Relaxed surfaces of BeAlB (F-43m)

Miller indices refer to the conventional cell with roughly a = 4.9 Å. A slab's termination, or an adsorbate's site, needn't be the most stable one. Unless it was free, the lattice is the bulk crystal's, which may come from another functional.

A (111) slab with CH3 added as an adsorbate (Al9B9Be9CH3), relaxed in RPBE with the first 15 atoms held:
31
Lattice="0 6.1189 0 -5.2991 3.0595 0 0 0 21.1312" pbc="T T F"
Be -1.766 1.02 5.911
Be -3.533 4.079 5.911
Be 0 4.079 5.911
B -3.533 2.04 6.383
B 0 2.04 6.383
B -1.766 5.099 6.383
Al 0 0 7.09
Al -1.766 3.059 7.09
Al -3.533 6.119 7.09
Be -3.533 2.04 8.594
Be 0 2.04 8.594
Be -1.766 5.099 8.594
B 0 0 9.316
B -1.766 3.059 9.316
B -3.533 6.119 9.316
Al -3.519 4.071 10.061
Al 0 4.096 10.061
Al -1.781 7.131 10.06
Be 0 0.08 11.552
Be -1.697 3.019 11.552
Be -3.602 6.079 11.552
B -1.756 1.026 12.235
B -3.543 4.086 12.235
B 0 4.067 12.235
Al -3.533 2.04 12.855
Al -1.766 5.099 12.855
Al -5.298 5.1 13.245
C -5.296 5.101 15.236
H -0.884 2.554 15.643
H -5.295 4.077 15.643
H -4.408 5.614 15.642
